Relaxed structures: F-43m CdTe(110) on Fm-3m BaTe(100)

5 cells of CdTe(110) on 6 of BaTe(100), with [1-11] along [01-3]; the film is strained by +2.0% and −3.8% in the plane and +0.4% along its normal. The learned potential PET-MAD placed the film on the substrate, for up to three pairs of terminations. DFT then relaxed up to 6 Å on each side of the interface, with the rest of the substrate held and the rest of the film rigid, and the same atoms of each slab alone.

The interface (36 Ba, 50 Cd and 86 Te atoms), relaxed in r2SCAN+rVV10:
172
Lattice="4.9642 9.9285 0 -9.9285 9.9285 0 0 0 56" pbc="T T F"
Te -4.959 4.969 7.2
Te 0.005 4.969 7.2
Te -9.924 9.933 7.2
Te -4.959 9.933 7.2
Te 0.005 9.933 7.2
Te -4.959 14.898 7.2
Ba -2.476 2.485 7.28
Ba -7.44 7.449 7.28
Ba -2.476 7.449 7.28
Ba 2.488 7.449 7.28
Ba -7.44 12.414 7.28
Ba -2.476 12.414 7.28
Te -2.478 2.489 10.701
Ba -4.958 4.97 10.681
Ba 0.006 4.97 10.681
Te -7.442 7.453 10.701
Te -2.478 7.453 10.701
Te 2.486 7.453 10.701
Ba -9.922 9.934 10.681
Ba -4.958 9.934 10.681
Ba 0.006 9.934 10.681
Te -7.442 12.417 10.701
Te -2.478 12.417 10.701
Ba -4.958 14.898 10.681
Te 0 0 14.203
Ba -2.482 2.482 14.203
Te -4.964 4.964 14.203
Te 0 4.964 14.203
Ba -7.446 7.446 14.203
Ba -2.482 7.446 14.203
Ba 2.482 7.446 14.203
Te -4.964 9.928 14.203
Te 0 9.929 14.203
Ba -7.446 12.411 14.203
Ba -2.482 12.411 14.203
Te -4.964 14.893 14.203
Ba 0 0 17.713
Te -2.482 2.482 17.713
Ba -4.964 4.964 17.713
Ba 0 4.964 17.713
Te -7.446 7.446 17.713
Te -2.482 7.446 17.713
Te 2.482 7.446 17.713
Ba -4.964 9.928 17.713
Ba 0 9.929 17.713
Te -7.446 12.411 17.713
Te -2.482 12.411 17.713
Ba -4.964 14.893 17.713
Ba -2.494 2.513 21.141
Te -0.056 14.913 21.144
Te 0.101 4.928 21.234
Ba -2.443 7.397 21.201
Ba -7.458 7.512 21.157
Ba -7.379 12.34 21.23
Te -4.995 14.914 21.159
Ba 2.45 7.486 21.267
Te -4.867 9.893 21.337
Te -0.035 9.944 21.272
Te 4.917 9.965 21.266
Ba -2.504 12.428 21.267
Te -2.546 2.64 24.455
Te -2.686 17.541 24.475
Ba -5.012 5.061 24.561
Te -2.35 7.164 24.622
Ba -4.978 15.039 24.584
Ba 0.074 4.764 24.736
Te -7.07 12.214 24.709
Ba -0.089 0.157 24.814
Ba -0.014 10.087 24.808
Ba -4.848 9.597 25.026
Te 2.307 7.466 25.092
Te -2.475 12.567 25.077
Te -5.735 6.657 27.636
Cd -2.223 14.01 27.638
Cd -2.957 6.647 27.737
Cd 1.12 8.096 27.744
Cd -6.417 12.532 27.674
Te 0.757 2.966 27.799
Te -1.64 9.054 27.808
Te 2.078 10.727 27.795
Te -4.882 14.838 27.909
Cd -0.352 0.64 28.755
Te -5.354 10.828 29.852
Te -2.438 4.88 29.98
Cd -6.222 8.152 29.971
Te -1.348 12.804 30.047
Te 1.608 6.727 30.113
Cd -2.555 10.285 30.134
Cd 1.384 12.208 30.075
Cd 0.259 4.277 30.21
Cd -5.594 16.206 30.191
Te -4.103 18.576 30.217
Cd -0.057 0.27 32.393
Te 1.159 2.802 32.393
Cd -3.036 6.227 32.393
Te -5.791 6.773 32.393
Cd 0.936 8.213 32.393
Te -1.819 8.759 32.393
Te 2.152 10.745 32.393
Cd -6.014 12.184 32.393
Cd -2.043 14.17 32.393
Te -4.798 14.716 32.393
Cd 0.439 4.242 34.709
Te -2.316 4.788 34.709
Te 1.656 6.774 34.709
Cd -6.511 8.213 34.709
Cd -2.539 10.199 34.709
Te -5.294 10.745 34.709
Cd 1.432 12.184 34.709
Te -1.323 12.731 34.709
Cd -5.518 16.156 34.709
Te -4.301 18.688 34.709
Cd -0.057 0.27 37.025
Te 1.159 2.802 37.025
Cd -3.036 6.227 37.025
Te -5.791 6.773 37.025
Cd 0.936 8.213 37.025
Te -1.819 8.759 37.025
Te 2.152 10.745 37.025
Cd -6.014 12.184 37.025
Cd -2.043 14.17 37.025
Te -4.798 14.716 37.025
Cd 0.439 4.242 39.341
Te -2.316 4.788 39.34
Te 1.656 6.774 39.34
Cd -6.511 8.213 39.341
Cd -2.539 10.199 39.341
Te -5.294 10.745 39.34
Cd 1.432 12.184 39.341
Te -1.323 12.731 39.34
Cd -5.518 16.156 39.341
Te -4.301 18.688 39.34
Cd -0.057 0.27 41.657
Te 1.159 2.802 41.656
Cd -3.036 6.227 41.657
Te -5.791 6.773 41.656
Cd 0.936 8.213 41.657
Te -1.819 8.759 41.656
Te 2.152 10.745 41.656
Cd -6.014 12.184 41.657
Cd -2.043 14.17 41.657
Te -4.798 14.716 41.656
Cd 0.439 4.242 43.973
Te -2.316 4.788 43.972
Te 1.656 6.774 43.972
Cd -6.511 8.213 43.973
Cd -2.539 10.199 43.973
Te -5.294 10.745 43.972
Cd 1.432 12.184 43.973
Te -1.323 12.731 43.972
Cd -5.518 16.156 43.973
Te -4.301 18.688 43.972
Te 1.181 2.747 46.233
Te -5.769 6.718 46.233
Te -1.798 8.704 46.233
Te 2.174 10.69 46.233
Te -4.776 14.661 46.233
Cd -0.024 0.196 46.38
Cd -3.003 6.153 46.38
Cd 0.968 8.138 46.38
Cd -5.981 12.11 46.38
Cd -2.01 14.095 46.38
Cd 0.223 4.663 47.969
Cd -6.727 8.634 47.969
Cd -2.756 10.62 47.969
Cd 1.216 12.606 47.969
Cd -5.734 16.577 47.969
Te -2.388 4.921 48.813
Te 1.583 6.907 48.813
Te -5.367 10.878 48.813
Te -1.396 12.864 48.813
Te -4.374 18.821 48.813

The strained slab of F-43m CdTe(110) alone (50 Cd and 50 Te atoms), relaxed in r2SCAN+rVV10:
100
Lattice="4.9642 9.9285 0 -9.9285 9.9285 0 0 0 34.56" pbc="T T F"
Te 1.093 2.943 6.65
Te -5.857 6.914 6.65
Te -1.885 8.9 6.65
Te 2.086 10.885 6.65
Te -4.864 14.857 6.65
Cd -0.267 0.699 7.493
Cd -3.246 6.656 7.493
Cd 0.726 8.641 7.493
Cd -6.224 12.613 7.493
Cd -2.253 14.598 7.493
Cd 0.478 4.174 9.083
Cd -6.471 8.146 9.083
Cd -2.5 10.131 9.083
Cd 1.471 12.117 9.083
Cd -5.479 16.088 9.083
Te -2.288 4.74 9.23
Te 1.684 6.726 9.23
Te -5.266 10.697 9.23
Te -1.295 12.683 9.23
Te -4.274 18.64 9.23
Cd -0.051 0.278 11.491
Te 1.166 2.809 11.49
Cd -3.029 6.235 11.491
Te -5.784 6.781 11.49
Cd 0.942 8.22 11.491
Te -1.813 8.767 11.49
Te 2.158 10.752 11.49
Cd -6.008 12.192 11.491
Cd -2.036 14.177 11.491
Te -4.791 14.724 11.49
Cd 0.446 4.249 13.807
Te -2.309 4.795 13.806
Te 1.662 6.781 13.806
Cd -6.504 8.22 13.807
Cd -2.533 10.206 13.807
Te -5.288 10.752 13.806
Cd 1.439 12.192 13.807
Te -1.316 12.738 13.806
Cd -5.511 16.163 13.807
Te -4.295 18.695 13.806
Cd -0.051 0.278 16.122
Te 1.166 2.809 16.122
Cd -3.029 6.235 16.122
Te -5.784 6.781 16.122
Cd 0.942 8.22 16.122
Te -1.813 8.767 16.122
Te 2.158 10.752 16.122
Cd -6.008 12.192 16.122
Cd -2.036 14.177 16.122
Te -4.791 14.724 16.122
Cd 0.446 4.249 18.438
Te -2.309 4.795 18.438
Te 1.662 6.781 18.438
Cd -6.504 8.22 18.438
Cd -2.533 10.206 18.438
Te -5.288 10.752 18.438
Cd 1.439 12.192 18.438
Te -1.316 12.738 18.438
Cd -5.511 16.163 18.438
Te -4.295 18.695 18.438
Cd -0.051 0.278 20.754
Te 1.166 2.809 20.754
Cd -3.029 6.235 20.754
Te -5.784 6.781 20.754
Cd 0.942 8.22 20.754
Te -1.813 8.767 20.754
Te 2.158 10.752 20.754
Cd -6.008 12.192 20.754
Cd -2.036 14.177 20.754
Te -4.791 14.724 20.754
Cd 0.446 4.249 23.07
Te -2.309 4.795 23.07
Te 1.662 6.781 23.07
Cd -6.504 8.22 23.07
Cd -2.533 10.206 23.07
Te -5.288 10.752 23.07
Cd 1.439 12.192 23.07
Te -1.316 12.738 23.07
Cd -5.511 16.163 23.07
Te -4.295 18.695 23.07
Te 1.187 2.754 25.33
Te -5.763 6.726 25.33
Te -1.791 8.711 25.33
Te 2.18 10.697 25.33
Te -4.77 14.668 25.33
Cd -0.018 0.203 25.477
Cd -2.997 6.16 25.477
Cd 0.975 8.146 25.477
Cd -5.975 12.117 25.477
Cd -2.004 14.103 25.477
Cd 0.229 4.67 27.067
Cd -6.721 8.642 27.067
Cd -2.749 10.627 27.067
Cd 1.222 12.613 27.067
Cd -5.728 16.584 27.067
Te -2.382 4.929 27.91
Te 1.589 6.914 27.91
Te -5.361 10.886 27.91
Te -1.389 12.871 27.91
Te -4.368 18.829 27.91
